Relaxed structures from a DFT study of the intrinsic stacking fault on (111) in a random zinc-blende GaAs0.75Sb0.25 alloy

They can include metastable forms and reference structures, such as a clean host or a free molecule. Learned potentials proposed many of the starting structures, and made any amorphous part.

The alloy (54 As, 72 Ga and 18 Sb atoms), relaxed in r2SCAN:
144
Lattice="12.2723 -7.0854 0 0 14.1708 0 0 -2.3618 20.0745" pbc="T T T"
Ga 2.079 1.04 0.342
Ga 6.104 1.029 0.347
Ga 0.034 11.805 0.253
Ga 10.245 -5.873 0.41
Ga 4.114 -2.374 0.425
Ga 8.148 -2.38 0.406
Ga 10.115 1.239 0.433
Ga 8.274 4.823 0.422
Ga 6.162 8.302 0.427
Ga 12.149 -2.445 0.516
Ga 4.094 4.856 0.502
Ga 2.125 8.339 0.47
As 10.177 -5.84 2.896
As 4.139 -2.401 2.921
As 8.158 -2.397 2.889
Sb 2.034 1.21 2.948
Sb 6.153 1.153 2.945
As 10.238 1.157 2.883
As 8.177 4.795 2.882
As 2.079 8.257 2.941
As 6.142 8.279 2.908
Sb 0.015 11.804 2.874
As 12.228 -2.355 2.96
As 4.102 4.821 2.967
Ga 10.165 -1.191 3.65
Ga 8.153 -4.715 3.741
Ga 8.306 2.444 3.66
Ga 2.025 5.909 3.734
Ga 10.152 6.003 3.681
Ga 0.005 9.333 3.733
Ga 4.119 9.438 3.721
Ga 12.141 -4.67 3.816
Ga 6.153 -1.307 3.84
Ga 2.173 -1.229 3.849
Ga 4.102 2.518 3.838
Ga 6.153 5.948 3.754
As 8.145 -4.718 6.246
As 2.073 5.883 6.203
As 6.104 5.939 6.233
As 0.075 9.426 6.199
As 4.136 9.463 6.177
As 12.268 -4.721 6.282
As 2.104 -1.183 6.3
As 6.082 -1.25 6.318
Sb 10.221 -1.222 6.264
As 4.045 2.383 6.301
Sb 8.157 2.364 6.264
Sb 10.228 5.936 6.292
Ga 4.075 7.126 6.925
Ga 0.126 7.12 7.025
Ga 2.107 10.608 6.957
Ga 6.131 -3.569 7.134
Ga 4.1 0.006 7.121
Ga 0.117 0.061 7.118
Ga 2.008 3.549 7.085
Ga 10.352 3.458 7.142
Ga 6.018 3.618 7.108
Ga 8.06 7.161 7.131
Ga 10.211 -3.684 7.16
Ga 8.058 -0.082 7.179
Sb 4.142 7.09 9.546
As 10.195 -3.602 9.631
As 6.192 -3.529 9.625
As 4.105 0.028 9.616
As 8.118 -0.018 9.637
Sb 12.253 -0.029 9.636
As -0.001 0.058 9.59
As 2.012 3.458 9.562
As 6.122 3.507 9.557
As 10.191 3.556 9.578
As 8.184 7.137 9.593
Sb 2.074 10.664 9.567
Ga 4.062 4.601 10.315
Ga 8.137 4.762 10.255
Ga 12.178 4.808 10.338
Ga 10.223 -5.919 10.45
Ga 6.122 1.177 10.438
Ga 10.093 1.228 10.442
Ga 12.256 -2.524 10.462
Ga 8.202 -2.362 10.458
Ga 4.216 -2.295 10.477
Ga 2.045 1.145 10.46
Ga 6.242 8.331 10.528
Ga 2.076 8.274 10.599
As 12.227 -2.409 12.944
As 6.132 1.098 12.933
As 10.194 1.102 12.912
Sb 4.034 4.727 12.921
Sb 8.18 4.744 12.88
Sb 0.038 11.815 12.949
As 10.216 -5.861 12.958
As 4.164 -2.364 12.968
As 8.189 -2.373 12.952
As 2.033 1.171 12.963
As 2.084 8.274 13.044
As 6.164 8.342 13.018
Ga 6.116 3.415 13.728
Ga 0 7.059 13.676
Ga 12.242 -6.982 13.837
Ga 6.179 -3.502 13.826
Ga 10.198 -3.537 13.783
Ga 8.179 -0.051 13.783
Ga 4.079 -0.027 13.775
Ga 10.229 3.397 13.751
Ga 1.933 3.493 13.813
Ga 2.179 10.606 13.838
Ga 4.136 7.179 13.865
Ga 8.192 7.197 13.868
As 10.189 -3.589 16.277
As 6.154 -3.545 16.319
As 4.065 -0.052 16.254
As 8.141 -0.089 16.282
As 0.006 0.055 16.314
As 2.024 3.524 16.28
Sb 6.106 3.555 16.332
Sb 0.004 7.068 16.305
As 2.121 10.653 16.325
Sb 10.234 3.549 16.357
As 4.13 7.127 16.351
As 8.19 7.173 16.36
Ga 2.071 1.194 17.035
Ga 12.241 -2.513 17.071
Ga 4.13 -2.377 17.118
Ga 8.187 -2.409 17.146
Ga 6.104 1.05 17.062
Ga 0.128 11.886 17.144
Ga 10.239 -5.887 17.176
Ga 10.084 1.093 17.236
Ga 3.965 4.79 17.195
Ga 8.176 4.879 17.24
Ga 2.155 8.332 17.184
Ga 6.149 8.299 17.182
As 4.097 -2.451 19.587
As 8.172 -2.405 19.631
Sb 2.039 1.168 19.644
As 2.105 8.288 19.649
As 0.001 11.812 19.608
As 10.172 -5.914 19.661
Sb 12.256 -2.367 19.677
Sb 6.158 1.164 19.66
As 10.213 1.195 19.678
As 4.109 4.803 19.686
As 8.205 4.798 19.699
As 6.132 8.271 19.661

The alloy (54 As, 72 Ga and 18 Sb atoms), relaxed in r2SCAN:
144
Lattice="12.2723 -7.0854 0 0 14.1708 0 2.0454 1.1809 20.0746" pbc="T T T"
Ga 2.08 1.043 0.34
Ga 6.099 1.033 0.324
Ga 0.037 11.796 0.266
Ga 8.143 -2.395 0.408
Ga 10.117 1.244 0.409
Ga 8.277 4.821 0.424
Ga 6.164 8.304 0.444
Ga 10.244 8.296 0.423
Ga 4.122 11.787 0.44
Ga 12.141 -2.451 0.506
Ga 4.085 4.851 0.497
Ga 2.122 8.34 0.473
As 8.154 -2.408 2.889
Sb 2.034 1.208 2.949
Sb 6.145 1.153 2.926
As 10.236 1.158 2.864
Sb 12.286 4.71 2.883
As 8.176 4.788 2.883
As 2.075 8.254 2.943
As 6.141 8.277 2.921
As 10.176 8.326 2.906
As 4.142 11.762 2.932
As 12.222 -2.36 2.951
As 4.095 4.817 2.963
Ga 10.159 -1.189 3.632
Ga 8.3 2.435 3.65
Ga 12.274 2.241 3.737
Ga 2.019 5.906 3.729
Ga 10.15 5.997 3.687
Ga 4.115 9.431 3.734
Ga 12.142 -4.671 3.818
Ga 6.158 -1.303 3.835
Ga 4.101 2.518 3.838
Ga 6.15 5.942 3.752
Ga 8.154 9.45 3.755
Ga 2.174 12.939 3.849
Sb 10.217 -1.209 6.247
As 12.348 2.344 6.204
As 2.069 5.888 6.198
As 6.104 5.941 6.233
As 4.137 9.464 6.188
As 12.274 -4.713 6.284
As 6.093 -1.236 6.313
As 4.047 2.391 6.301
Sb 8.152 2.363 6.256
Sb 10.232 5.937 6.296
As 8.15 9.451 6.256
As 2.111 12.991 6.3
Ga 4.071 7.121 6.93
Ga 12.391 0.036 7.022
Ga 2.109 10.611 6.968
Ga 10.216 -3.667 7.148
Ga 4.108 0.014 7.112
Ga 10.345 3.452 7.134
Ga 2.011 3.559 7.09
Ga 6.019 3.622 7.11
Ga 8.061 7.153 7.141
Ga 12.397 7.151 7.114
Ga 6.137 10.614 7.12
Ga 8.065 -0.073 7.197
As 10.199 -3.577 9.616
As 4.114 0.039 9.602
Sb 12.238 -0.032 9.634
As 2.016 3.469 9.571
As 6.123 3.503 9.562
As 10.178 3.539 9.57
Sb 4.132 7.073 9.55
As 8.18 7.122 9.603
As 12.276 7.143 9.58
Sb 2.071 10.661 9.58
As 6.198 10.662 9.604
As 8.127 -0.008 9.664
Ga 8.138 4.737 10.285
Ga 12.151 4.799 10.313
Ga 2.057 1.153 10.442
Ga 4.074 4.587 10.352
Ga 10.225 8.276 10.402
Ga 12.259 -2.516 10.479
Ga 8.206 -2.355 10.468
Ga 6.123 1.183 10.455
Ga 10.105 1.232 10.492
Ga 6.227 8.351 10.479
Ga 4.224 11.894 10.458
Ga 2.058 8.254 10.594
As 2.053 1.182 12.939
Sb 8.183 4.708 12.921
Sb 12.279 4.723 12.915
As 6.148 8.376 12.949
As 10.226 8.354 12.888
As 4.183 11.84 12.945
As 8.195 -2.361 12.969
As 12.23 -2.399 12.97
As 6.132 1.104 12.957
As 10.209 1.112 12.981
Sb 4.046 4.703 12.968
As 2.062 8.258 13.037
Ga 8.193 7.229 13.701
Ga 12.243 7.204 13.714
Ga 2.186 10.624 13.703
Ga 10.204 -3.518 13.811
Ga 4.079 -0.008 13.809
Ga 8.177 -0.04 13.81
Ga 12.27 -0.044 13.789
Ga 6.12 3.389 13.846
Ga 1.916 3.48 13.845
Ga 4.147 7.195 13.811
Ga 6.177 10.681 13.825
Ga 10.248 3.399 13.879
As 10.22 -3.479 16.323
As 12.244 -0.064 16.282
As 4.131 0.02 16.31
As 8.186 -0.026 16.309
As 10.192 3.428 16.343
As 6.117 3.454 16.301
As 2.034 3.553 16.318
As 4.116 7.088 16.28
Sb 8.156 7.129 16.316
Sb 12.27 7.138 16.335
Sb 2.078 10.617 16.322
As 6.164 10.661 16.326
Ga 8.15 4.608 17.047
Ga 4.109 4.729 17
Ga 6.159 1.13 17.126
Ga 2.034 8.112 17.058
Ga 8.186 -2.35 17.162
Ga 12.269 -2.372 17.161
Ga 10.228 1.099 17.159
Ga 2.163 1.243 17.186
Ga 12.145 4.66 17.203
Ga 6.026 8.347 17.227
Ga 4.211 11.878 17.195
Ga 10.216 8.43 17.268
As 6.135 1.074 19.592
As 10.214 1.122 19.637
As 2.045 1.175 19.637
Sb 4.075 4.712 19.62
Sb 8.203 4.721 19.648
As 8.175 -2.367 19.65
As 12.21 -2.381 19.652
As 12.264 4.75 19.656
Sb 2.032 8.256 19.667
As 10.25 8.341 19.718
As 6.16 8.35 19.707
As 4.16 11.833 19.658

The alloy (54 As, 72 Ga and 18 Sb atoms), relaxed in r2SCAN:
144
Lattice="12.2723 -7.0854 0 0 14.1708 0 -2.0454 1.1809 20.0751" pbc="T T T"
Ga 2.08 1.045 0.34
Ga 6.104 1.036 0.333
Ga 0.04 11.8 0.253
Ga 10.244 -5.87 0.427
Ga 8.15 -2.394 0.408
Ga 10.121 1.241 0.412
Ga 8.271 4.821 0.424
Ga 6.162 8.301 0.433
Ga 4.119 11.789 0.43
Ga 12.142 -2.456 0.524
Ga 4.087 4.85 0.5
Ga 2.125 8.341 0.465
As 10.179 -5.843 2.909
As 8.16 -2.407 2.889
Sb 2.036 1.21 2.947
Sb 6.154 1.157 2.934
As 10.242 1.156 2.867
As 8.177 4.789 2.883
As 2.08 8.254 2.938
As 6.144 8.276 2.913
Sb 0.021 11.797 2.873
As 4.143 11.761 2.924
As -0.046 4.724 2.966
As 4.102 4.816 2.965
Ga 10.162 -1.19 3.642
Ga 8.31 2.438 3.655
Ga 2.025 5.906 3.731
Ga 10.155 5.996 3.679
Ga 0.005 9.329 3.733
Ga 4.118 9.43 3.728
Ga 6.157 -1.303 3.83
Ga 2.177 -1.229 3.843
Ga -0.128 2.413 3.825
Ga 4.102 2.516 3.839
Ga 6.152 5.945 3.755
Ga 8.154 9.451 3.753
As 2.069 5.886 6.2
As 6.1 5.945 6.235
As 0.071 9.431 6.2
As 4.132 9.463 6.183
As 2.105 -1.176 6.294
As 6.083 -1.234 6.308
Sb 10.211 -1.213 6.256
As -0.004 2.37 6.29
As 4.039 2.387 6.302
Sb 8.157 2.367 6.261
Sb 10.229 5.935 6.289
As 8.142 9.456 6.256
Ga 4.067 7.123 6.938
Ga 0.119 7.121 7.015
Ga 2.106 10.616 6.952
Ga 4.101 0.01 7.121
Ga 0.119 0.063 7.112
Ga 2.007 3.556 7.095
Ga 6.015 3.62 7.095
Ga 8.064 7.158 7.134
Ga 6.127 10.618 7.12
Ga 10.211 -3.673 7.159
Ga 8.056 -0.072 7.192
Ga 10.351 3.458 7.15
As 6.12 3.498 9.54
As 10.2 -3.588 9.631
As 6.188 -3.504 9.603
As 4.11 0.031 9.619
As 0.005 0.058 9.58
As 2.015 3.46 9.577
As 10.191 3.55 9.59
Sb -0.03 7.053 9.624
Sb 4.131 7.076 9.56
As 8.192 7.128 9.595
Sb 2.074 10.674 9.561
As 8.118 -0.009 9.656
Ga 4.076 4.578 10.342
Ga 8.124 4.742 10.256
Ga -0.096 11.898 10.337
Ga 10.238 -5.908 10.432
Ga 8.201 -2.357 10.459
Ga 4.212 -2.287 10.488
Ga 2.048 1.141 10.46
Ga 6.118 1.186 10.454
Ga 10.102 1.223 10.471
Ga -0.011 4.572 10.481
Ga 6.241 8.355 10.466
Ga 2.05 8.283 10.577
As 10.243 -5.843 12.932
As 10.205 1.096 12.95
Sb 8.156 4.714 12.881
As 6.166 8.382 12.931
Sb 0.043 11.823 12.948
As 8.186 -2.367 12.953
As 4.161 -2.348 12.987
As 6.125 1.113 12.959
As 2.041 1.158 12.962
As -0.039 4.69 12.969
Sb 4.054 4.694 12.954
As 2.057 8.293 13.015
Ga 10.235 3.411 13.747
Ga 4.141 7.209 13.708
Ga 8.186 7.209 13.716
Ga 6.175 -3.491 13.832
Ga 10.196 -3.523 13.786
Ga 4.084 -0.014 13.819
Ga 8.164 -0.047 13.788
Ga -0.02 0.105 13.849
Ga 1.925 3.465 13.821
Ga 0.017 7.063 13.762
Ga 2.18 10.611 13.848
Ga 6.126 3.394 13.872
As 0.005 7.068 16.248
As 6.144 -3.471 16.337
As 10.228 -3.515 16.281
As 8.147 -0.059 16.28
As 0.041 0.045 16.334
As 4.094 -0.016 16.316
As 6.098 3.426 16.34
As 1.999 3.469 16.285
Sb 4.08 7.127 16.321
Sb 8.192 7.125 16.336
As 2.094 10.653 16.339
Sb 10.234 3.504 16.351
Ga 4.049 4.603 17.034
Ga 0.006 4.733 17.018
Ga 10.211 1.003 17.073
Ga 2.07 1.15 17.132
Ga 10.342 -5.82 17.183
Ga 8.194 -2.365 17.156
Ga 4.106 -2.343 17.172
Ga 6.136 1.103 17.166
Ga 8.043 4.653 17.22
Ga 1.93 8.33 17.206
Ga 0.116 11.877 17.164
Ga 6.141 8.43 17.267
As 10.223 -5.899 19.634
As 8.127 -2.38 19.65
As 2.049 1.083 19.597
As 6.125 1.124 19.642
Sb -0.018 4.715 19.633
Sb 4.107 4.718 19.64
As 0.067 11.832 19.636
Sb 10.216 1.159 19.678
As 8.168 4.751 19.668
As 2.064 8.342 19.693
As 6.162 8.342 19.718
As 4.089 11.807 19.655

The alloy (54 As, 72 Ga and 18 Sb atoms), relaxed in r2SCAN:
144
Lattice="12.2723 -7.0854 0 0 14.1708 0 2.0454 1.1809 20.0733" pbc="T T T"
Ga 2.045 1.027 0.336
Ga 0.056 11.8 0.304
Ga 8.133 -2.392 0.425
Ga 6.076 1.028 0.358
Ga 10.129 1.251 0.387
Ga 8.299 4.827 0.409
Ga 10.231 8.299 0.426
Ga 4.107 11.777 0.423
Ga 12.134 -2.447 0.51
Ga 4.085 4.85 0.488
Ga 2.147 8.342 0.489
Ga 6.182 8.309 0.454
As 8.155 -2.406 2.903
Sb 2.025 1.201 2.946
As 10.243 1.163 2.85
Sb 12.302 4.716 2.911
As 8.188 4.791 2.873
As 6.155 8.279 2.927
As 10.173 8.329 2.909
As 4.137 11.758 2.923
As 12.221 -2.351 2.955
Sb 6.143 1.156 2.952
As 4.095 4.817 2.959
As 2.09 8.255 2.955
Ga 10.159 -1.18 3.639
Ga 8.31 2.439 3.646
Ga 12.28 2.239 3.737
Ga 2.023 5.906 3.736
Ga 6.156 5.939 3.748
Ga 10.155 6 3.692
Ga 4.127 9.433 3.737
Ga 12.138 -4.666 3.813
Ga 6.15 -1.308 3.837
Ga 4.089 2.518 3.838
Ga 8.157 9.452 3.769
Ga 2.184 12.942 3.869
As 12.348 2.337 6.204
As 2.069 5.883 6.207
As 6.104 5.936 6.232
As 4.14 9.46 6.19
As 12.264 -4.713 6.278
As 6.079 -1.24 6.314
Sb 10.213 -1.209 6.255
As 4.035 2.386 6.304
Sb 8.157 2.364 6.255
Sb 10.23 5.933 6.301
As 8.144 9.453 6.268
As 2.108 12.99 6.316
Ga 4.074 7.119 6.935
Ga 12.393 0.033 7.03
Ga 2.111 10.604 6.964
Ga 4.102 0.012 7.129
Ga 10.353 3.45 7.144
Ga 2 3.551 7.094
Ga 6.016 3.615 7.102
Ga 8.063 7.153 7.143
Ga 12.391 7.157 7.115
Ga 6.13 10.617 7.132
Ga 10.212 -3.669 7.154
Ga 8.054 -0.075 7.187
As 10.2 -3.579 9.624
As 4.112 0.037 9.624
Sb 12.246 -0.027 9.643
As 2.004 3.459 9.574
As 6.125 3.5 9.553
As 10.201 3.543 9.581
Sb 4.145 7.075 9.558
As 8.192 7.127 9.607
As 12.278 7.157 9.583
Sb 2.083 10.652 9.574
As 6.192 10.669 9.615
As 8.117 -0.011 9.652
Ga 4.063 4.577 10.324
Ga 8.145 4.737 10.261
Ga 12.186 4.817 10.304
Ga 10.228 8.277 10.427
Ga 12.254 -2.509 10.478
Ga 8.206 -2.354 10.46
Ga 2.054 1.144 10.466
Ga 6.123 1.184 10.457
Ga 10.092 1.221 10.468
Ga 6.245 8.357 10.476
Ga 4.211 11.89 10.479
Ga 2.07 8.255 10.599
As 8.184 -2.368 12.945
As 6.131 1.115 12.949
As 10.174 1.104 12.935
Sb 4.036 4.693 12.918
Sb 8.188 4.705 12.873
Sb 12.32 4.752 12.892
As 6.16 8.39 12.931
As 10.233 8.362 12.913
As 12.216 -2.399 12.955
As 2.05 1.177 12.961
As 2.058 8.266 13.029
As 4.154 11.829 12.961
Ga 12.218 2.267 13.685
Ga 6.117 6.066 13.662
Ga 10.247 6.064 13.715
Ga 12.283 -4.719 13.813
Ga 6.174 -1.213 13.787
Ga 10.197 -1.227 13.779
Ga 4.105 2.235 13.827
Ga 8.16 2.231 13.827
Ga 1.905 5.92 13.791
Ga 4.111 9.488 13.802
Ga 8.202 9.491 13.808
Ga 2.176 13.034 13.824
As 12.282 -4.695 16.313
As 6.152 -1.205 16.279
As 10.201 -1.224 16.292
As 8.137 2.241 16.307
As 4.067 2.281 16.297
Sb 12.273 2.318 16.3
As 1.977 5.856 16.258
Sb 6.096 5.945 16.263
Sb 10.25 5.968 16.313
As 4.148 9.476 16.292
As 8.194 9.517 16.317
As 2.137 13.018 16.321
Ga 3.963 4.638 17.009
Ga 8.173 -2.342 17.145
Ga 6.094 1.113 17.123
Ga 2.028 1.18 17.139
Ga 8.168 4.58 17.067
Ga 2.183 8.176 17.056
Ga 4.14 11.809 17.14
Ga 12.24 -2.353 17.152
Ga 10.137 1.074 17.192
Ga 12.407 4.785 17.183
Ga 6.179 8.396 17.217
Ga 10.223 8.425 17.211
As 8.172 -2.364 19.648
As 6.113 1.074 19.599
As 2.004 1.162 19.618
Sb 4.054 4.697 19.633
As 4.145 11.814 19.632
As 12.198 -2.375 19.656
As 10.191 1.126 19.67
Sb 8.211 4.711 19.672
As 12.311 4.769 19.654
Sb 2.067 8.266 19.673
As 10.251 8.345 19.688
As 6.192 8.359 19.711

The alloy (54 As, 72 Ga and 18 Sb atoms), relaxed in r2SCAN:
144
Lattice="12.2723 -7.0854 0 0 14.1708 0 -2.0454 1.1809 20.0739" pbc="T T T"
Ga 6.082 1.04 0.33
Ga 2.059 1.051 0.345
Ga 0.043 11.8 0.271
Ga 10.234 -5.861 0.438
Ga 8.144 -2.385 0.412
Ga 10.11 1.24 0.446
Ga 8.28 4.815 0.395
Ga 2.153 8.315 0.441
Ga 6.194 8.291 0.445
Ga 4.123 11.787 0.441
Ga 12.134 -2.447 0.515
Ga 4.092 4.835 0.533
As 10.169 -5.838 2.915
As 8.158 -2.403 2.895
Sb 6.145 1.16 2.932
As 10.236 1.158 2.891
As 8.18 4.787 2.864
As 2.09 8.242 2.922
As 6.157 8.274 2.921
Sb 0.021 11.801 2.888
As 4.145 11.763 2.932
Sb 2.03 1.21 2.953
As -0.05 4.731 2.96
As 4.098 4.81 2.99
Ga 10.161 -1.191 3.653
Ga 8.301 2.443 3.657
Ga 2.022 5.906 3.741
Ga 10.149 5.998 3.683
Ga 0.017 9.323 3.725
Ga 4.123 9.426 3.721
Ga 6.158 -1.3 3.835
Ga -0.134 2.418 3.82
Ga 6.161 5.94 3.755
Ga 8.154 9.457 3.768
Ga 2.179 -1.229 3.855
Ga 4.099 2.51 3.853
As 2.071 5.884 6.211
As 6.11 5.936 6.236
As 0.086 9.424 6.195
As 4.14 9.457 6.177
As 2.11 -1.18 6.305
As 6.088 -1.238 6.312
Sb 10.218 -1.215 6.266
As -0.004 2.372 6.284
As 4.044 2.382 6.314
Sb 8.157 2.366 6.262
Sb 10.232 5.935 6.294
As 8.148 9.455 6.267
Ga 4.078 7.118 6.932
Ga 0.122 7.122 7.032
Ga 2.115 10.608 6.959
Ga 4.106 0.007 7.128
Ga 0.121 0.069 7.113
Ga 10.358 3.451 7.133
Ga 2.006 3.552 7.095
Ga 6.019 3.616 7.113
Ga 8.064 7.156 7.144
Ga 6.128 10.613 7.123
Ga 10.215 -3.673 7.167
Ga 8.059 -0.074 7.192
As 10.197 -3.583 9.636
As 6.183 -3.51 9.607
As 4.111 0.029 9.623
As 0.002 0.071 9.582
As 2.005 3.459 9.574
As 6.121 3.501 9.562
As 10.197 3.546 9.571
Sb -0.034 7.062 9.645
Sb 4.143 7.072 9.554
As 8.184 7.131 9.607
Sb 2.077 10.661 9.57
As 8.116 -0.009 9.655
Ga 4.062 4.579 10.334
Ga 8.145 4.742 10.253
Ga -0.095 11.904 10.306
Ga 10.224 -5.901 10.434
Ga 8.193 -2.357 10.449
Ga 4.211 -2.287 10.484
Ga 2.056 1.143 10.458
Ga 6.12 1.181 10.459
Ga 10.089 1.232 10.475
Ga -0.014 4.578 10.48
Ga 6.235 8.354 10.488
Ga 2.071 8.26 10.579
As 10.229 -5.826 12.92
As 8.168 -2.37 12.927
As 10.174 1.12 12.942
As 2.058 1.174 12.949
Sb 4.044 4.693 12.93
Sb 8.193 4.711 12.864
As 6.152 8.385 12.95
Sb 0.042 11.836 12.895
As 4.161 -2.351 12.969
As 6.129 1.115 12.952
As -0.043 4.689 12.955
As 2.07 8.272 13.006
Ga 10.185 -1.229 13.727
Ga 6.131 6.057 13.685
Ga -0.029 9.348 13.683
Ga 8.199 -4.677 13.797
Ga 6.17 -1.208 13.805
Ga 2.179 -1.143 13.802
Ga 4.105 2.233 13.834
Ga 8.147 2.253 13.827
Ga 0.013 2.352 13.792
Ga 1.922 5.944 13.788
Ga 10.242 6.047 13.751
Ga 4.099 9.483 13.831
As 10.18 -1.229 16.215
As 8.183 -4.645 16.299
As 2.138 -1.163 16.291
As 6.141 -1.192 16.307
As 4.066 2.279 16.307
As 8.115 2.276 16.307
As 0.012 2.376 16.28
As 1.999 5.902 16.255
Sb 6.109 5.932 16.291
Sb 0.024 9.399 16.3
As 4.121 9.476 16.336
Sb 10.248 5.945 16.359
Ga 3.953 4.639 17.008
Ga -0.03 4.748 17.006
Ga 8.172 -2.334 17.138
Ga 10.122 1.074 17.065
Ga 2.028 1.153 17.118
Ga 10.209 -5.741 17.179
Ga 4.12 -2.353 17.162
Ga 6.101 1.132 17.162
Ga 8.164 4.583 17.203
Ga 2.168 8.19 17.206
Ga 6.173 8.4 17.2
Ga 0.165 11.859 17.192
As 8.117 -2.371 19.647
As 2.022 1.081 19.596
Sb -0.023 4.72 19.634
Sb 4.095 4.721 19.628
As 10.194 8.282 19.644
As 6.112 1.137 19.651
Sb 10.2 1.178 19.68
As 8.193 4.729 19.667
As 2.127 8.308 19.703
As 6.18 8.336 19.68
As 0.077 11.821 19.664
As 4.09 11.8 19.66

The alloy (54 As, 72 Ga and 18 Sb atoms), relaxed in r2SCAN:
144
Lattice="12.2723 -7.0854 0 0 14.1708 0 0 -2.3618 20.0762" pbc="T T T"
Ga 2.075 1.038 0.348
Ga 6.092 1.045 0.324
Ga 0.044 11.775 0.257
Ga 10.239 -5.882 0.393
Ga 4.116 -2.382 0.438
Ga 8.14 -2.357 0.437
Ga 10.11 1.249 0.427
Ga 6.169 8.275 0.399
Ga 12.141 -2.423 0.518
Ga 4.081 4.836 0.528
Ga 8.281 4.791 0.458
Ga 2.134 8.313 0.476
As 10.17 -5.845 2.884
As 4.136 -2.406 2.93
As 8.155 -2.393 2.91
Sb 6.146 1.159 2.929
As 10.239 1.158 2.878
As 8.182 4.775 2.907
As 2.085 8.243 2.945
As 6.148 8.268 2.89
Sb 0.02 11.791 2.878
As 12.227 -2.345 2.962
Sb 2.034 1.205 2.954
As 4.097 4.809 2.987
Ga 8.151 -4.72 3.742
Ga 10.163 -1.184 3.656
Ga 8.305 2.427 3.671
Ga 10.157 5.999 3.682
Ga 0.01 9.324 3.736
Ga 4.125 9.428 3.717
Ga 12.136 -4.667 3.801
Ga 6.149 -1.297 3.84
Ga 2.025 5.905 3.75
Ga 6.154 5.943 3.755
Ga 2.171 -1.233 3.858
Ga 4.1 2.511 3.852
As 8.147 -4.714 6.249
As 2.071 5.888 6.216
As 6.104 5.942 6.235
As 0.078 9.428 6.202
As 4.14 9.463 6.174
As 12.266 -4.712 6.271
As 2.106 -1.18 6.309
As 6.083 -1.236 6.317
Sb 10.217 -1.207 6.268
As 4.041 2.386 6.314
Sb 8.155 2.362 6.272
Sb 10.233 5.94 6.293
Ga 4.076 7.128 6.933
Ga 0.122 7.125 7.034
Ga 2.113 10.607 6.962
Ga 6.132 -3.559 7.123
Ga 4.103 0.01 7.13
Ga 0.12 0.072 7.114
Ga 10.353 3.456 7.14
Ga 2.001 3.553 7.093
Ga 6.017 3.619 7.109
Ga 8.063 7.16 7.133
Ga 10.215 -3.671 7.155
Ga 8.056 -0.076 7.201
As 10.204 -3.586 9.628
As 6.192 -3.517 9.611
As 4.114 0.028 9.624
Sb 12.242 -0.027 9.643
As 0.005 0.065 9.583
As 2.004 3.457 9.573
As 6.123 3.497 9.558
As 10.194 3.545 9.578
Sb 4.142 7.08 9.554
As 8.186 7.127 9.596
Sb 2.078 10.649 9.575
As 8.117 -0.016 9.662
Ga 4.063 4.586 10.313
Ga 8.139 4.744 10.255
Ga 12.178 4.812 10.31
Ga 10.224 -5.904 10.421
Ga 12.26 -2.505 10.485
Ga 8.204 -2.364 10.454
Ga 4.214 -2.292 10.474
Ga 2.057 1.141 10.459
Ga 6.123 1.181 10.466
Ga 10.092 1.228 10.471
Ga 6.243 8.345 10.493
Ga 2.067 8.252 10.599
As 10.222 -5.823 12.903
As 8.181 -2.373 12.934
As 10.182 1.117 12.936
As 2.056 1.18 12.946
Sb 4.045 4.713 12.905
Sb 8.184 4.719 12.868
Sb 0.037 11.83 12.9
As 4.159 -2.355 12.953
As 12.23 -2.385 12.965
As 6.137 1.123 12.959
As 2.062 8.261 13.03
As 6.158 8.371 12.958
Ga 12.235 2.259 13.709
Ga 6.121 6.047 13.723
Ga 10.237 6.057 13.738
Ga 8.2 -4.682 13.805
Ga 12.269 -4.727 13.77
Ga 6.172 -1.215 13.783
Ga 10.189 -1.217 13.756
Ga 2.177 -1.143 13.788
Ga 4.105 2.267 13.802
Ga 8.174 2.259 13.822
Ga 1.935 5.927 13.822
Ga 4.103 9.476 13.81
As 12.262 -4.707 16.25
As 8.189 -4.655 16.311
As 2.133 -1.152 16.272
As 6.147 -1.201 16.273
As 10.19 -1.206 16.255
As 4.065 2.331 16.265
As 8.144 2.286 16.3
As 2.024 5.868 16.302
Sb 6.104 5.918 16.343
Sb 10.234 5.962 16.345
Sb 0.015 9.397 16.332
As 4.13 9.462 16.302
Ga 12.244 -2.357 17.023
Ga 2.033 1.195 17.022
Ga 6.087 1.152 17.029
Ga 4.118 -2.369 17.105
Ga 8.179 -2.341 17.128
Ga 10.217 -5.744 17.212
Ga 10.115 1.089 17.178
Ga 3.975 4.636 17.177
Ga 8.184 4.585 17.225
Ga 2.185 8.176 17.177
Ga 6.17 8.395 17.206
Ga 0.141 11.882 17.17
As 4.086 -2.461 19.587
As 8.164 -2.39 19.629
Sb 2.017 1.168 19.646
Sb 6.151 1.19 19.647
As 0.003 11.792 19.635
As 10.157 -5.889 19.694
Sb 12.25 -2.345 19.653
As 10.216 1.195 19.652
As 8.213 4.733 19.695
As 4.111 4.759 19.683
As 2.125 8.251 19.655
As 6.141 8.28 19.687
